Relaxed point defects in KBaHf6N9 (P312)

Each is one defect in a periodic cell, named by the atoms that it adds and removes. Nearby atoms may have rearranged, and its site needn't be the most stable one. Unless it was free, the lattice is the bulk crystal's, which may come from another functional.

One interstitial He atom (Ba3HeHf18K3N27), relaxed in r2SCAN with the lattice free:
52
Lattice="8.4392 4.8724 0 -8.4392 4.8724 0 5.6261 0 9.0971" pbc="T T T"
N -0.971 1.635 2.158
N -3.758 3.212 2.158
N 1.868 3.213 2.163
N -6.544 4.882 2.158
N -0.918 4.883 2.158
N 4.708 4.882 2.163
N -3.785 6.507 2.158
N 1.842 6.507 2.163
N -0.945 8.085 2.158
Hf 0.922 1.614 3.123
Hf -1.883 3.254 3.123
Hf 3.744 3.253 3.127
Hf -4.686 4.862 3.123
Hf 0.939 4.862 3.127
Hf 6.566 4.862 3.123
Hf -1.892 6.486 3.123
Hf 3.735 6.486 3.127
Hf 0.93 8.126 3.123
N 2.807 1.618 4.545
N -0.008 3.244 4.545
N 5.619 3.242 4.545
N -2.82 4.867 4.545
N 2.806 4.867 4.545
N 8.432 4.867 4.544
N -0.008 6.491 4.545
N 5.619 6.492 4.545
N 2.807 8.116 4.545
Hf 4.691 1.613 5.966
Hf 1.869 3.253 5.966
Hf 7.494 3.253 5.962
Hf -0.955 4.862 5.966
Hf 4.672 4.862 5.966
Hf 10.299 4.862 5.962
Hf 1.877 6.486 5.966
Hf 7.503 6.486 5.962
Hf 4.682 8.127 5.966
N 6.584 1.634 6.931
N 3.744 3.213 6.931
N 9.37 3.213 6.926
N 0.904 4.882 6.931
N 6.53 4.882 6.926
N 12.156 4.883 6.931
N 3.77 6.507 6.931
N 9.396 6.507 6.926
N 6.557 8.085 6.931
K 5.623 3.246 9.093
K 11.241 3.246 9.093
He 8.432 4.867 9.093
Ba -0.007 6.486 9.093
Ba 5.615 6.494 9.093
Ba 11.249 6.494 9.093
K 8.432 8.11 9.093
